Relaxed surfaces of CdAuAg3 (Cm)

Miller indices refer to the conventional cell with roughly a = 9.3 Å, b = 4.1 Å, c = 6.6 Å, beta = 135.0°. A slab's termination, or an adsorbate's site, needn't be the most stable one. Unless it was free, the lattice is the bulk crystal's, which may come from another functional.

A (111) slab (18 Ag, 6 Au and 6 Cd atoms), relaxed in r2SCAN with the first 10 atoms held:
30
Lattice="5.0524 0 0 2.5497 7.3609 0 0 0 26.4018" pbc="T T F"
Cd 4.156 1.455 11.99
Ag 1.637 2.947 12.017
Ag 4.161 4.409 11.999
Ag 6.708 5.868 11.994
Au 4.176 7.354 12.003
Ag 2.439 1.46 14.394
Ag 4.986 2.918 14.389
Au 2.454 4.405 14.399
Cd 4.984 5.866 14.385
Ag 7.517 7.359 14.412
Cd 2.548 7.342 7.077
Ag 5.056 2.939 7.225
Ag 2.55 4.409 7.231
Ag 2.524 1.469 7.253
Au 5.074 5.894 7.274
Ag 3.348 0.004 9.629
Ag 0.825 1.444 9.6
Au 3.347 2.936 9.618
Cd 5.885 4.395 9.609
Ag 3.351 5.897 9.64
Au 0.739 1.451 16.784
Cd 3.271 2.92 16.779
Ag 5.794 4.403 16.79
Ag 3.277 5.89 16.77
Ag 5.797 7.34 16.757
Au 6.627 5.875 19.125
Ag 4.085 1.447 19.167
Ag 1.556 2.948 19.163
Ag 4.084 4.407 19.153
Cd 4.107 7.338 19.3

A (31-2) slab (18 Ag, 6 Au and 6 Cd atoms), relaxed in r2SCAN with the first 10 atoms held:
30
Lattice="5.0876 0 0 -2.4895 7.3196 0 0 0 26.3768" pbc="T T F"
Ag 3.377 0.066 11.984
Au 0.848 1.525 11.987
Ag 3.417 2.983 11.985
Ag 0.854 4.451 12.001
Cd -1.679 5.923 11.991
Ag 5.054 0.09 14.393
Cd 2.52 1.562 14.383
Ag 0 3.025 14.376
Au 2.558 4.484 14.379
Ag 0.039 5.942 14.377
Cd 0.006 0.025 7.1
Ag 2.557 1.483 7.207
Ag 2.584 4.4 7.203
Ag 0.052 5.848 7.23
Au 0.015 2.925 7.265
Ag 1.698 0.032 9.592
Ag 4.224 1.48 9.63
Cd 1.705 2.973 9.614
Ag -0.828 4.442 9.61
Au 1.74 5.901 9.603
Ag 4.248 1.557 16.749
Au 1.686 0.119 16.765
Ag 1.668 3.046 16.767
Cd -0.849 4.529 16.764
Ag 1.708 5.981 16.768
Ag 0.82 1.618 19.145
Au 3.398 3.068 19.101
Ag 0.866 4.526 19.17
Ag -1.702 5.989 19.16
Cd 3.342 0.166 19.283

A (20-3) slab (18 Ag, 6 Au and 6 Cd atoms), relaxed in r2SCAN with the first 10 atoms held:
30
Lattice="4.1713 0 0 2.0857 10.2747 0 0 0 24.8253" pbc="T T F"
Ag 4.171 0.022 11.371
Ag 2.086 2.062 11.357
Cd 4.171 4.134 11.385
Au 2.086 6.181 11.37
Ag 4.171 8.232 11.39
Au 4.171 2.075 13.448
Ag 4.171 6.191 13.449
Ag 2.086 8.231 13.435
Cd 2.086 0.028 13.464
Ag 2.086 4.127 13.469
Cd 2.086 2.123 7.146
Ag 4.171 0.029 7.269
Au 4.171 4.091 7.323
Ag 2.086 6.115 7.26
Ag 4.171 8.211 7.272
Au 2.086 0.03 9.271
Ag 4.171 2.053 9.331
Ag 2.086 4.12 9.324
Ag 4.171 6.171 9.275
Cd 2.086 8.23 9.296
Ag 2.086 2.07 15.51
Ag 4.171 4.114 15.479
Cd 2.086 6.21 15.529
Au 4.171 8.249 15.545
Ag 4.171 0.051 15.573
Ag 2.086 0.045 17.549
Au 2.086 4.121 17.492
Ag 2.086 8.26 17.544
Ag 4.171 6.139 17.573
Cd 4.171 2.156 17.706

A (001) slab (9 Ag, 3 Au and 3 Cd atoms), relaxed in r2SCAN with the first 5 atoms held:
15
Lattice="4.1713 0 0 -2.0857 4.6019 0 0 0 27.3597" pbc="T T F"
Ag 2.086 1.834 11.84
Ag 0 3.66 12.749
Ag 0 0.909 13.664
Au 2.086 2.73 14.608
Cd 0 4.563 15.519
Ag 0 1.884 7.354
Ag 2.086 3.684 8.095
Ag 2.086 0.902 8.945
Au 0 2.797 9.994
Cd 0 0.025 10.873
Ag 0 1.765 16.502
Ag 2.086 3.591 17.34
Ag 2.086 0.89 18.399
Au 0 2.697 19.269
Cd 2.086 4.464 20.07
